Relaxed crystal structures

CuCd2AlTe4 (I-42m), relaxed in r2SCAN+rVV10:
{"group": "I-42m", "cell": {"a": 6.234, "c": 12.601}, "sites": [["Cu", "2a", 0, 0, 0], ["Al", "2b", 0, 0, 0.5], ["Cd", "4d", 0, 0.5, 0.25], ["Te", "8i", 0.247, 0.247, 0.1121]]}

CuBe2AlTe4 (I-42m), relaxed in r2SCAN+rVV10:
{"group": "I-42m", "cell": {"a": 5.814, "c": 11.693}, "sites": [["Cu", "2a", 0, 0, 0], ["Al", "2b", 0, 0, 0.5], ["Be", "4d", 0, 0.5, 0.25], ["Te", "8i", 0.2449, 0.2449, 0.1332]]}
